Relaxed structures from a DFT study of these cases:
- the reaction O-H* + RuO4 → O-RuO3(OH)* on Cu2O(100) with 5.6 bridging OH per nm² (a model of copper's native oxide)
- the reaction RuO4 → RuO3* + O* on Cu2O(100) with 5.6 bridging OH per nm² (a model of copper's native oxide)
- the reaction O-H* + RuO4 → O* and (RuO4·H)* on Cu2O(100) with 5.6 bridging OH per nm² (a model of copper's native oxide)
- RuO4 adsorbed on Cu2O(100) with 5.6 bridging OH per nm² (a model of copper's native oxide)

They can include metastable forms and reference structures, such as a clean host or a free molecule. Learned potentials proposed many of the starting structures, and made any amorphous part.

A slab (Cu64H16O44Ru), relaxed in r2SCAN+rVV10 with the first 56 atoms held:
125
Lattice="11.9648 0 0 0 11.9648 0 0 0 27.5" pbc="T T F"
H 2.984 0.804 6.008
H 8.967 0.816 6.012
H 5.975 3.802 6.002
H 11.955 3.81 6.005
H 2.991 6.791 6.003
H 8.97 6.787 6
H -0.001 9.783 6.015
H 5.982 9.79 6.003
O 5.976 2.989 6.521
O 11.957 2.994 6.521
O 2.989 5.976 6.522
O 8.971 5.975 6.521
O 5.98 8.975 6.521
O 11.962 8.967 6.53
O 2.984 11.954 6.526
O 8.966 11.963 6.525
Cu 1.565 0.014 7.71
Cu 4.402 0.014 7.711
Cu 7.549 0.019 7.712
Cu 10.384 0.017 7.71
Cu 1.411 3.013 7.706
Cu 4.558 3.011 7.706
Cu 7.394 3.013 7.707
Cu 10.54 3.014 7.707
Cu 1.57 6.001 7.706
Cu 4.406 5.999 7.708
Cu 7.552 5.999 7.706
Cu 10.388 6.001 7.708
Cu 1.416 8.988 7.714
Cu 4.563 8.997 7.706
Cu 7.397 8.995 7.708
Cu 10.542 8.988 7.713
O 5.975 0.001 8.656
O 2.984 2.988 8.651
O 8.967 2.99 8.653
O 5.98 5.982 8.652
O 11.962 5.983 8.652
O 2.992 8.972 8.655
O 8.968 8.971 8.656
O 11.957 11.963 8.655
Cu 2.983 1.487 9.714
Cu 5.978 1.505 9.71
Cu 8.969 1.488 9.714
Cu 11.958 1.503 9.708
Cu 2.985 4.491 9.708
Cu 5.98 4.481 9.716
Cu 8.97 4.493 9.71
Cu 11.96 4.482 9.714
Cu 2.989 7.469 9.715
Cu 5.978 7.486 9.708
Cu 8.969 7.469 9.718
Cu 11.961 7.485 9.71
Cu 2.986 10.476 9.71
Cu 5.977 10.464 9.718
Cu 8.969 10.476 9.71
Cu 11.958 10.46 9.715
O 0.1 2.99 10.768
O 5.95 2.99 10.805
O 3.019 5.976 10.795
O 8.885 5.978 10.791
O 5.99 8.971 10.782
O 11.952 8.97 10.792
O 3.013 11.962 10.798
O 8.89 11.962 10.789
Cu 7.471 2.986 11.835
Cu 10.526 2.988 11.755
Cu 1.508 5.972 11.844
Cu 10.412 5.991 11.816
Cu 1.499 8.969 11.839
Cu 10.414 11.947 11.818
Cu 1.505 0.002 11.85
Cu 7.419 0.033 11.903
Cu 4.454 0.055 11.942
Cu 1.569 2.983 11.87
Cu 4.444 2.979 11.854
Cu 4.456 5.914 11.943
Cu 7.416 5.936 11.908
Cu 4.514 8.969 11.861
Cu 7.457 8.968 11.881
Cu 10.447 8.968 11.855
O 9.033 2.987 12.794
O 11.935 6.036 12.846
O 3.012 8.969 12.897
O 8.954 8.967 12.937
O 11.932 11.906 12.854
O 5.948 0.087 13.007
O 3.015 2.977 12.993
O 5.945 5.88 13.014
Cu 9.054 1.44 13.809
Cu 11.881 1.533 13.775
Cu 11.883 4.449 13.772
Cu 9.05 4.532 13.811
Cu 2.718 4.57 13.94
Cu 2.737 7.436 13.86
Cu 9.011 7.393 13.876
Cu 5.98 7.503 13.864
Cu 11.866 7.576 13.852
Cu 5.98 10.432 13.862
Cu 11.864 10.362 13.854
Cu 2.731 10.498 13.864
Cu 9.014 10.542 13.875
Cu 2.689 1.396 13.956
Cu 6.392 1.568 14.063
Cu 6.383 4.396 14.067
O 11.796 2.993 14.898
O 9.025 0.025 15.014
O 7.255 2.984 14.98
O 9.021 5.946 15.016
O 2.375 6.057 15.016
O 5.905 8.968 14.98
O 2.358 11.868 15.026
O 4.709 1.56 15.108
O 4.673 4.368 15.08
O 11.74 8.968 15.066
H 0.653 2.991 15.428
H 9.818 0.026 15.564
H 9.814 5.945 15.565
H 6.649 8.969 15.593
O 2.48 2.934 15.686
H 3.053 6.021 15.705
H 0.539 8.969 15.656
H 3.033 11.907 15.718
H 7.1 2.979 15.935
Ru 4.215 2.967 16.107
O 4.631 2.988 17.744

A slab (Cu64H16O44Ru), relaxed in r2SCAN+rVV10 with the first 56 atoms held:
125
Lattice="11.9648 0 0 0 11.9648 0 0 0 27.5" pbc="T T F"
H 2.984 0.804 6.008
H 8.967 0.816 6.012
H 5.975 3.802 6.002
H 11.955 3.81 6.005
H 2.991 6.791 6.003
H 8.97 6.787 6
H -0.001 9.783 6.015
H 5.982 9.79 6.003
O 5.976 2.989 6.521
O 11.957 2.994 6.521
O 2.989 5.976 6.522
O 8.971 5.975 6.521
O 5.98 8.975 6.521
O 11.962 8.967 6.53
O 2.984 11.954 6.526
O 8.966 11.963 6.525
Cu 1.565 0.014 7.71
Cu 4.402 0.014 7.711
Cu 7.549 0.019 7.712
Cu 10.384 0.017 7.71
Cu 1.411 3.013 7.706
Cu 4.558 3.011 7.706
Cu 7.394 3.013 7.707
Cu 10.54 3.014 7.707
Cu 1.57 6.001 7.706
Cu 4.406 5.999 7.708
Cu 7.552 5.999 7.706
Cu 10.388 6.001 7.708
Cu 1.416 8.988 7.714
Cu 4.563 8.997 7.706
Cu 7.397 8.995 7.708
Cu 10.542 8.988 7.713
O 5.975 0.001 8.656
O 2.984 2.988 8.651
O 8.967 2.99 8.653
O 5.98 5.982 8.652
O 11.962 5.983 8.652
O 2.992 8.972 8.655
O 8.968 8.971 8.656
O 11.957 11.963 8.655
Cu 2.983 1.487 9.714
Cu 5.978 1.505 9.71
Cu 8.969 1.488 9.714
Cu 11.958 1.503 9.708
Cu 2.985 4.491 9.708
Cu 5.98 4.481 9.716
Cu 8.97 4.493 9.71
Cu 11.96 4.482 9.714
Cu 2.989 7.469 9.715
Cu 5.978 7.486 9.708
Cu 8.969 7.469 9.718
Cu 11.961 7.485 9.71
Cu 2.986 10.476 9.71
Cu 5.977 10.464 9.718
Cu 8.969 10.476 9.71
Cu 11.958 10.46 9.715
O 0.024 2.99 10.795
O 5.897 2.99 10.79
O 2.959 5.977 10.802
O 9.074 5.978 10.773
O 0.026 8.97 10.798
O 5.894 8.971 10.789
O 2.995 11.962 10.782
O 8.964 11.962 10.79
Cu 7.423 2.974 11.817
Cu 10.48 2.993 11.848
Cu 4.479 5.976 11.834
Cu 7.534 5.978 11.757
Cu 7.42 8.982 11.815
Cu 10.48 8.963 11.848
Cu 10.475 11.96 11.84
Cu 1.462 3.047 11.941
Cu 4.426 3.026 11.903
Cu 1.454 5.974 11.853
Cu 10.545 5.976 11.873
Cu 1.464 8.908 11.944
Cu 4.425 8.929 11.906
Cu 1.521 11.96 11.865
Cu 4.465 11.96 11.879
Cu 7.458 11.96 11.852
O 6.039 5.979 12.794
O 8.941 9.026 12.848
O 8.943 2.931 12.852
O 0.021 11.959 12.902
O 5.964 11.96 12.932
O 2.954 3.08 13.008
O 0.026 5.975 12.993
O 2.955 8.874 13.014
Cu 6.061 4.432 13.809
Cu 8.889 4.522 13.774
Cu 8.888 7.438 13.773
Cu 6.058 7.525 13.809
Cu 8.871 1.388 13.853
Cu 2.999 1.46 13.862
Cu 11.703 1.526 13.865
Cu 6.021 1.569 13.871
Cu 11.682 7.563 13.945
Cu 6.018 10.386 13.872
Cu 11.704 10.427 13.865
Cu 3 10.496 13.864
Cu 8.871 10.567 13.852
Cu 11.671 4.391 13.951
Cu 3.396 4.562 14.063
Cu 3.393 7.39 14.067
O 8.801 5.98 14.898
O 11.332 2.9 15.023
O 6.031 3.016 15.012
O 4.263 5.976 14.98
O 6.027 8.94 15.014
O 11.338 9.05 15.021
O 2.933 11.961 14.981
O 1.705 4.565 15.1
O 1.69 7.373 15.088
O 8.743 11.96 15.065
H 9.622 5.98 15.428
H 6.824 3.016 15.562
H 6.82 8.94 15.564
H 3.683 11.962 15.588
H 0.042 2.938 15.715
O 11.452 5.959 15.687
H 0.048 9.013 15.712
H 9.505 11.96 15.657
H 4.108 5.973 15.934
Ru 1.222 5.97 16.107
O 1.638 5.981 17.745

A slab (Cu64H16O44Ru), relaxed in r2SCAN+rVV10 with the first 56 atoms held:
125
Lattice="11.9648 0 0 0 11.9648 0 0 0 27.5" pbc="T T F"
H 2.984 0.804 6.008
H 8.967 0.816 6.012
H 5.975 3.802 6.002
H 11.955 3.81 6.005
H 2.991 6.791 6.003
H 8.97 6.787 6
H -0.001 9.783 6.015
H 5.982 9.79 6.003
O 5.976 2.989 6.521
O 11.957 2.994 6.521
O 2.989 5.976 6.522
O 8.971 5.975 6.521
O 5.98 8.975 6.521
O 11.962 8.967 6.53
O 2.984 11.954 6.526
O 8.966 11.963 6.525
Cu 1.565 0.014 7.71
Cu 4.402 0.014 7.711
Cu 7.549 0.019 7.712
Cu 10.384 0.017 7.71
Cu 1.411 3.013 7.706
Cu 4.558 3.011 7.706
Cu 7.394 3.013 7.707
Cu 10.54 3.014 7.707
Cu 1.57 6.001 7.706
Cu 4.406 5.999 7.708
Cu 7.552 5.999 7.706
Cu 10.388 6.001 7.708
Cu 1.416 8.988 7.714
Cu 4.563 8.997 7.706
Cu 7.397 8.995 7.708
Cu 10.542 8.988 7.713
O 5.975 0.001 8.656
O 2.984 2.988 8.651
O 8.967 2.99 8.653
O 5.98 5.982 8.652
O 11.962 5.983 8.652
O 2.992 8.972 8.655
O 8.968 8.971 8.656
O 11.957 11.963 8.655
Cu 2.983 1.487 9.714
Cu 5.978 1.505 9.71
Cu 8.969 1.488 9.714
Cu 11.958 1.503 9.708
Cu 2.985 4.491 9.708
Cu 5.98 4.481 9.716
Cu 8.97 4.493 9.71
Cu 11.96 4.482 9.714
Cu 2.989 7.469 9.715
Cu 5.978 7.486 9.708
Cu 8.969 7.469 9.718
Cu 11.961 7.485 9.71
Cu 2.986 10.476 9.71
Cu 5.977 10.464 9.718
Cu 8.969 10.476 9.71
Cu 11.958 10.46 9.715
O 5.987 2.99 10.783
O 11.957 2.99 10.788
O 3.017 5.977 10.796
O 8.887 5.977 10.791
O 0.099 8.97 10.772
O 5.95 8.971 10.803
O 3.014 11.961 10.798
O 8.886 11.963 10.789
Cu 10.411 0.009 11.816
Cu 1.503 2.986 11.839
Cu 1.508 5.983 11.846
Cu 10.414 5.964 11.816
Cu 7.469 8.968 11.836
Cu 10.524 8.968 11.758
Cu 1.504 11.953 11.848
Cu 4.513 2.985 11.865
Cu 7.458 2.988 11.878
Cu 10.452 2.987 11.85
Cu 4.455 6.038 11.943
Cu 7.417 6.016 11.905
Cu 1.569 8.968 11.872
Cu 4.444 8.967 11.854
Cu 4.454 11.9 11.941
Cu 7.416 11.921 11.904
O 11.935 5.924 12.849
O 9.03 8.968 12.796
O 11.931 0.05 12.85
O 3.012 2.982 12.903
O 8.958 2.987 12.931
O 5.946 6.073 13.011
O 3.016 8.966 12.993
O 5.944 11.867 13.01
Cu 9.049 7.422 13.811
Cu 11.878 7.512 13.774
Cu 11.878 10.426 13.775
Cu 9.048 10.515 13.811
Cu 9.01 1.413 13.871
Cu 2.722 1.452 13.865
Cu 5.998 1.523 13.862
Cu 11.861 1.593 13.851
Cu 11.862 4.381 13.851
Cu 2.729 4.515 13.865
Cu 5.996 4.452 13.864
Cu 9.011 4.56 13.871
Cu 2.697 7.382 13.95
Cu 2.703 10.552 13.947
Cu 6.387 7.555 14.066
Cu 6.382 10.384 14.064
O 11.79 8.969 14.899
O 2.351 0.074 15.02
O 5.935 2.987 14.98
O 2.36 5.891 15.021
O 9.019 6.005 15.014
O 7.251 8.972 14.981
O 9.019 11.932 15.013
O 11.732 2.988 15.063
O 4.696 7.559 15.103
O 4.678 10.367 15.084
H 0.646 8.968 15.429
H 6.686 2.987 15.586
H 9.811 6.006 15.565
H 9.812 11.932 15.563
H 3.019 0.04 15.717
H 0.529 2.988 15.656
H 3.035 5.93 15.713
O 2.476 8.95 15.689
H 7.095 8.971 15.935
Ru 4.21 8.966 16.106
O 4.632 8.98 17.743

A slab (Cu64H16O44Ru), relaxed in r2SCAN+rVV10 with the first 56 atoms held:
125
Lattice="11.9648 0 0 0 11.9648 0 0 0 27.5" pbc="T T F"
H 2.984 0.804 6.008
H 8.967 0.816 6.012
H 5.975 3.802 6.002
H 11.955 3.81 6.005
H 2.991 6.791 6.003
H 8.97 6.787 6
H -0.001 9.783 6.015
H 5.982 9.79 6.003
O 5.976 2.989 6.521
O 11.957 2.994 6.521
O 2.989 5.976 6.522
O 8.971 5.975 6.521
O 5.98 8.975 6.521
O 11.962 8.967 6.53
O 2.984 11.954 6.526
O 8.966 11.963 6.525
Cu 1.565 0.014 7.71
Cu 4.402 0.014 7.711
Cu 7.549 0.019 7.712
Cu 10.384 0.017 7.71
Cu 1.411 3.013 7.706
Cu 4.558 3.011 7.706
Cu 7.394 3.013 7.707
Cu 10.54 3.014 7.707
Cu 1.57 6.001 7.706
Cu 4.406 5.999 7.708
Cu 7.552 5.999 7.706
Cu 10.388 6.001 7.708
Cu 1.416 8.988 7.714
Cu 4.563 8.997 7.706
Cu 7.397 8.995 7.708
Cu 10.542 8.988 7.713
O 5.975 0.001 8.656
O 2.984 2.988 8.651
O 8.967 2.99 8.653
O 5.98 5.982 8.652
O 11.962 5.983 8.652
O 2.992 8.972 8.655
O 8.968 8.971 8.656
O 11.957 11.963 8.655
Cu 2.983 1.487 9.714
Cu 5.978 1.505 9.71
Cu 8.969 1.488 9.714
Cu 11.958 1.503 9.708
Cu 2.985 4.491 9.708
Cu 5.98 4.481 9.716
Cu 8.97 4.493 9.71
Cu 11.96 4.482 9.714
Cu 2.989 7.469 9.715
Cu 5.978 7.486 9.708
Cu 8.969 7.469 9.718
Cu 11.961 7.485 9.71
Cu 2.986 10.476 9.71
Cu 5.977 10.464 9.718
Cu 8.969 10.476 9.71
Cu 11.958 10.46 9.715
O 0.095 2.989 10.768
O 5.951 2.99 10.803
O 3.029 5.977 10.794
O 8.887 5.979 10.791
O 5.987 8.971 10.781
O 11.944 8.97 10.792
O 3.008 11.962 10.8
O 8.899 11.961 10.791
Cu 4.443 2.99 11.849
Cu 7.47 2.995 11.836
Cu 10.523 2.991 11.76
Cu 1.52 5.971 11.843
Cu 10.418 5.992 11.812
Cu 1.492 8.971 11.839
Cu 10.422 11.947 11.821
Cu 1.498 0.002 11.852
Cu 7.424 0.037 11.899
Cu 4.451 0.056 11.942
Cu 1.565 2.984 11.869
Cu 7.421 5.932 11.91
Cu 4.509 8.971 11.857
Cu 7.454 8.958 11.878
Cu 10.442 8.963 11.861
Cu 4.458 5.903 11.952
O 9.028 3.004 12.797
O 11.943 6.032 12.838
O 3.008 8.974 12.892
O 8.946 8.952 12.94
O 11.932 11.904 12.865
O 5.949 0.092 13.004
O 3.015 2.991 12.987
O 5.952 5.864 13.018
Cu 9.068 1.453 13.803
Cu 11.883 1.531 13.785
Cu 9.067 4.545 13.818
Cu 11.89 4.45 13.771
Cu 2.717 1.408 13.947
Cu 2.764 7.438 13.859
Cu 9.024 7.385 13.887
Cu 5.964 7.494 13.856
Cu 11.884 7.565 13.85
Cu 5.987 10.437 13.86
Cu 11.872 10.36 13.865
Cu 2.738 10.506 13.859
Cu 9.033 10.527 13.871
Cu 2.707 4.571 13.954
Cu 6.392 1.575 14.061
Cu 6.408 4.385 14.072
O 11.798 2.998 14.896
O 9.24 0.022 14.972
O 7.27 2.969 15.001
O 9.044 5.948 15.038
O 2.423 6.068 15.03
O 5.905 8.965 14.968
O 2.384 11.884 15.018
O 4.678 1.596 15.076
O 11.755 8.953 15.061
O 4.746 4.402 15.151
H 0.648 2.997 15.434
H 9.847 5.947 15.573
H 6.654 8.941 15.575
H 8.592 0.057 15.684
O 2.494 3.034 15.66
H 3.131 6.019 15.688
H 0.543 8.958 15.664
H 3.066 11.918 15.703
H 7.08 3 15.949
Ru 4.218 2.987 16.121
O 4.609 2.926 17.764

A slab (Cu64H16O44Ru), relaxed in r2SCAN+rVV10 with the first 56 atoms held:
125
Lattice="11.9648 0 0 0 11.9648 0 0 0 27.5" pbc="T T F"
H 2.984 0.804 6.008
H 8.967 0.816 6.012
H 5.975 3.802 6.002
H 11.955 3.81 6.005
H 2.991 6.791 6.003
H 8.97 6.787 6
H -0.001 9.783 6.015
H 5.982 9.79 6.003
O 5.976 2.989 6.521
O 11.957 2.994 6.521
O 2.989 5.976 6.522
O 8.971 5.975 6.521
O 5.98 8.975 6.521
O 11.962 8.967 6.53
O 2.984 11.954 6.526
O 8.966 11.963 6.525
Cu 1.565 0.014 7.71
Cu 4.402 0.014 7.711
Cu 7.549 0.019 7.712
Cu 10.384 0.017 7.71
Cu 1.411 3.013 7.706
Cu 4.558 3.011 7.706
Cu 7.394 3.013 7.707
Cu 10.54 3.014 7.707
Cu 1.57 6.001 7.706
Cu 4.406 5.999 7.708
Cu 7.552 5.999 7.706
Cu 10.388 6.001 7.708
Cu 1.416 8.988 7.714
Cu 4.563 8.997 7.706
Cu 7.397 8.995 7.708
Cu 10.542 8.988 7.713
O 5.975 0.001 8.656
O 2.984 2.988 8.651
O 8.967 2.99 8.653
O 5.98 5.982 8.652
O 11.962 5.983 8.652
O 2.992 8.972 8.655
O 8.968 8.971 8.656
O 11.957 11.963 8.655
Cu 2.983 1.487 9.714
Cu 5.978 1.505 9.71
Cu 8.969 1.488 9.714
Cu 11.958 1.503 9.708
Cu 2.985 4.491 9.708
Cu 5.98 4.481 9.716
Cu 8.97 4.493 9.71
Cu 11.96 4.482 9.714
Cu 2.989 7.469 9.715
Cu 5.978 7.486 9.708
Cu 8.969 7.469 9.718
Cu 11.961 7.485 9.71
Cu 2.986 10.476 9.71
Cu 5.977 10.464 9.718
Cu 8.969 10.476 9.71
Cu 11.958 10.46 9.715
O 0.024 2.989 10.794
O 5.895 2.991 10.79
O 2.996 5.977 10.78
O 8.962 5.978 10.792
O 0.026 8.97 10.798
O 5.895 8.97 10.789
O 2.958 11.962 10.804
O 9.078 11.963 10.771
Cu 7.422 3.001 11.816
Cu 10.48 2.98 11.844
Cu 10.474 5.976 11.84
Cu 7.421 8.954 11.816
Cu 10.481 8.974 11.849
Cu 4.48 11.957 11.834
Cu 7.537 11.96 11.754
Cu 1.463 2.925 11.94
Cu 4.425 2.948 11.904
Cu 1.521 5.976 11.861
Cu 4.464 5.976 11.879
Cu 7.455 5.977 11.853
Cu 1.463 9.028 11.946
Cu 4.425 9.008 11.905
Cu 1.456 11.954 11.859
Cu 10.545 11.956 11.875
O 8.943 3.043 12.849
O 8.942 8.912 12.85
O 6.042 11.957 12.791
O 0.021 5.974 12.899
O 5.961 5.979 12.934
O 2.953 2.891 13.009
O 2.955 9.065 13.013
O 0.028 11.949 12.997
Cu 6.06 1.539 13.807
Cu 8.888 1.453 13.772
Cu 6.064 10.412 13.81
Cu 8.888 10.502 13.773
Cu 11.684 1.576 13.943
Cu 6.019 4.404 13.872
Cu 11.705 4.442 13.861
Cu 2.991 4.512 13.862
Cu 8.873 4.585 13.852
Cu 2.989 7.443 13.864
Cu 8.874 7.371 13.852
Cu 11.711 7.504 13.866
Cu 6.02 7.553 13.874
Cu 11.677 10.361 13.948
Cu 3.393 1.407 14.06
Cu 3.394 10.55 14.064
O 8.799 11.96 14.897
O 6.029 2.956 15.01
O 11.338 3.063 15.016
O 2.917 5.977 14.978
O 11.347 8.876 15.028
O 6.032 8.998 15.016
O 4.265 11.963 14.977
O 1.688 1.388 15.084
O 8.748 5.978 15.065
O 1.712 10.548 15.116
H 9.618 11.96 15.43
H 6.822 2.956 15.561
H 3.661 5.977 15.592
H 6.826 8.997 15.565
H 0.048 3.026 15.708
H 9.51 5.978 15.656
H 0.064 8.916 15.713
O 11.451 11.945 15.696
H 4.108 11.963 15.931
Ru 1.219 11.957 16.113
O 1.632 0.02 17.751

A slab (Cu64H16O44Ru), relaxed in r2SCAN+rVV10 with the first 56 atoms held:
125
Lattice="11.9648 0 0 0 11.9648 0 0 0 27.5" pbc="T T F"
H 2.984 0.804 6.008
H 8.967 0.816 6.012
H 5.975 3.802 6.002
H 11.955 3.81 6.005
H 2.991 6.791 6.003
H 8.97 6.787 6
H -0.001 9.783 6.015
H 5.982 9.79 6.003
O 5.976 2.989 6.521
O 11.957 2.994 6.521
O 2.989 5.976 6.522
O 8.971 5.975 6.521
O 5.98 8.975 6.521
O 11.962 8.967 6.53
O 2.984 11.954 6.526
O 8.966 11.963 6.525
Cu 1.565 0.014 7.71
Cu 4.402 0.014 7.711
Cu 7.549 0.019 7.712
Cu 10.384 0.017 7.71
Cu 1.411 3.013 7.706
Cu 4.558 3.011 7.706
Cu 7.394 3.013 7.707
Cu 10.54 3.014 7.707
Cu 1.57 6.001 7.706
Cu 4.406 5.999 7.708
Cu 7.552 5.999 7.706
Cu 10.388 6.001 7.708
Cu 1.416 8.988 7.714
Cu 4.563 8.997 7.706
Cu 7.397 8.995 7.708
Cu 10.542 8.988 7.713
O 5.975 0.001 8.656
O 2.984 2.988 8.651
O 8.967 2.99 8.653
O 5.98 5.982 8.652
O 11.962 5.983 8.652
O 2.992 8.972 8.655
O 8.968 8.971 8.656
O 11.957 11.963 8.655
Cu 2.983 1.487 9.714
Cu 5.978 1.505 9.71
Cu 8.969 1.488 9.714
Cu 11.958 1.503 9.708
Cu 2.985 4.491 9.708
Cu 5.98 4.481 9.716
Cu 8.97 4.493 9.71
Cu 11.96 4.482 9.714
Cu 2.989 7.469 9.715
Cu 5.978 7.486 9.708
Cu 8.969 7.469 9.718
Cu 11.961 7.485 9.71
Cu 2.986 10.476 9.71
Cu 5.977 10.464 9.718
Cu 8.969 10.476 9.71
Cu 11.958 10.46 9.715
O 0.024 2.989 10.794
O 5.896 2.991 10.79
O 2.999 5.977 10.78
O 8.966 5.978 10.792
O 0.025 8.97 10.798
O 5.894 8.97 10.789
O 2.959 11.962 10.805
O 9.071 11.962 10.771
Cu 7.421 3.002 11.817
Cu 10.477 2.982 11.843
Cu 10.479 5.977 11.84
Cu 7.419 8.954 11.816
Cu 10.477 8.972 11.846
Cu 4.478 11.96 11.837
Cu 7.532 11.959 11.758
Cu 1.465 2.927 11.937
Cu 4.425 2.949 11.903
Cu 1.526 5.975 11.863
Cu 4.468 5.976 11.878
Cu 7.459 5.977 11.853
Cu 1.465 9.03 11.944
Cu 4.425 9.007 11.905
Cu 1.454 11.958 11.857
Cu 10.541 11.958 11.872
O 8.938 8.913 12.85
O 6.039 11.96 12.798
O 8.94 3.04 12.85
O 0.026 5.976 12.9
O 5.966 5.978 12.933
O 2.955 2.894 13.008
O 2.956 9.063 13.013
O 0.023 11.957 12.992
Cu 6.058 1.541 13.813
Cu 8.893 1.452 13.778
Cu 6.057 10.415 13.813
Cu 8.893 10.5 13.778
Cu 11.675 1.583 13.94
Cu 6.02 4.405 13.874
Cu 11.698 4.447 13.864
Cu 3.003 4.514 13.863
Cu 8.871 4.582 13.852
Cu 3.003 7.442 13.865
Cu 8.869 7.371 13.852
Cu 11.701 7.505 13.864
Cu 6.017 7.551 13.874
Cu 11.68 10.365 13.943
Cu 3.394 1.413 14.064
Cu 3.396 10.548 14.064
O 8.806 11.958 14.9
O 6.027 2.958 15.015
O 11.316 3.071 15.014
O 2.938 5.977 14.981
O 11.321 8.878 15.019
O 6.023 8.998 15.015
O 4.259 11.963 14.983
O 1.694 1.403 15.09
O 8.74 5.977 15.063
O 1.691 10.561 15.082
H 9.626 11.959 15.433
H 6.818 2.957 15.568
H 3.687 5.976 15.589
H 6.812 8.999 15.57
H 0.016 3.031 15.716
H 9.5 5.978 15.657
H 0.023 8.916 15.718
O 11.439 0.002 15.753
H 4.098 11.962 15.936
Ru 1.216 11.962 16.108
O 1.689 11.959 17.732

A slab (Cu64H16O40), relaxed in r2SCAN+rVV10 with the first 56 atoms held:
120
Lattice="11.9648 0 0 0 11.9648 0 0 0 27.5" pbc="T T F"
H 2.984 0.804 6.008
H 8.967 0.816 6.012
H 5.975 3.802 6.002
H 11.955 3.81 6.005
H 2.991 6.791 6.003
H 8.97 6.787 6
H -0.001 9.783 6.015
H 5.982 9.79 6.003
O 5.976 2.989 6.521
O 11.957 2.994 6.521
O 2.989 5.976 6.522
O 8.971 5.975 6.521
O 5.98 8.975 6.521
O 11.962 8.967 6.53
O 2.984 11.954 6.526
O 8.966 11.963 6.525
Cu 1.565 0.014 7.71
Cu 4.402 0.014 7.711
Cu 7.549 0.019 7.712
Cu 10.384 0.017 7.71
Cu 1.411 3.013 7.706
Cu 4.558 3.011 7.706
Cu 7.394 3.013 7.707
Cu 10.54 3.014 7.707
Cu 1.57 6.001 7.706
Cu 4.406 5.999 7.708
Cu 7.552 5.999 7.706
Cu 10.388 6.001 7.708
Cu 1.416 8.988 7.714
Cu 4.563 8.997 7.706
Cu 7.397 8.995 7.708
Cu 10.542 8.988 7.713
O 5.975 0.001 8.656
O 2.984 2.988 8.651
O 8.967 2.99 8.653
O 5.98 5.982 8.652
O 11.962 5.983 8.652
O 2.992 8.972 8.655
O 8.968 8.971 8.656
O 11.957 11.963 8.655
Cu 2.983 1.487 9.714
Cu 5.978 1.505 9.71
Cu 8.969 1.488 9.714
Cu 11.958 1.503 9.708
Cu 2.985 4.491 9.708
Cu 5.98 4.481 9.716
Cu 8.97 4.493 9.71
Cu 11.96 4.482 9.714
Cu 2.989 7.469 9.715
Cu 5.978 7.486 9.708
Cu 8.969 7.469 9.718
Cu 11.961 7.485 9.71
Cu 2.986 10.476 9.71
Cu 5.977 10.464 9.718
Cu 8.969 10.476 9.71
Cu 11.958 10.46 9.715
O 5.982 2.99 10.791
O 11.96 2.989 10.789
O 2.99 5.977 10.789
O 8.975 5.978 10.79
O 5.981 8.971 10.789
O 11.961 8.97 10.793
O 2.987 11.962 10.792
O 8.964 11.962 10.792
Cu 1.491 2.989 11.858
Cu 4.493 2.986 11.866
Cu 7.473 2.985 11.868
Cu 10.474 2.985 11.869
Cu 1.502 5.977 11.867
Cu 4.485 5.975 11.86
Cu 7.487 5.976 11.866
Cu 10.466 5.976 11.862
Cu 1.493 8.964 11.86
Cu 4.494 8.968 11.868
Cu 7.472 8.97 11.866
Cu 10.474 8.969 11.872
Cu 1.493 11.96 11.867
Cu 4.476 11.959 11.869
Cu 7.473 11.959 11.869
Cu 10.452 11.958 11.872
O 2.99 2.991 12.924
O 8.975 2.983 12.93
O 0 5.977 12.926
O 5.986 5.977 12.923
O 2.992 8.961 12.926
O 8.973 8.969 12.93
O 5.974 11.959 12.932
O 11.957 11.958 12.932
Cu 2.977 1.417 13.868
Cu 8.983 1.411 13.876
Cu 0.037 1.567 13.881
Cu 5.978 1.566 13.877
Cu 0.015 4.4 13.866
Cu 5.991 4.409 13.875
Cu 3.007 4.563 13.872
Cu 8.99 4.556 13.875
Cu 3.008 7.389 13.874
Cu 8.99 7.396 13.876
Cu 5.992 7.545 13.875
Cu 0.013 7.553 13.867
Cu 0.038 10.386 13.882
Cu 5.976 10.386 13.878
Cu 2.977 10.535 13.87
Cu 8.982 10.541 13.876
O 3.019 11.959 15.046
O 0.015 2.989 15.064
O 5.931 2.99 15.052
O 2.972 5.975 15.064
O 8.966 5.976 15.058
O 0.015 8.964 15.065
O 5.931 8.963 15.053
O 8.957 11.958 15.061
H 0.838 3.022 15.567
H 6.716 2.981 15.614
H 3.779 5.975 15.593
H 9.775 5.976 15.584
H 0.839 8.929 15.568
H 6.716 8.974 15.614
H 2.224 11.959 15.591
H 9.765 11.958 15.589
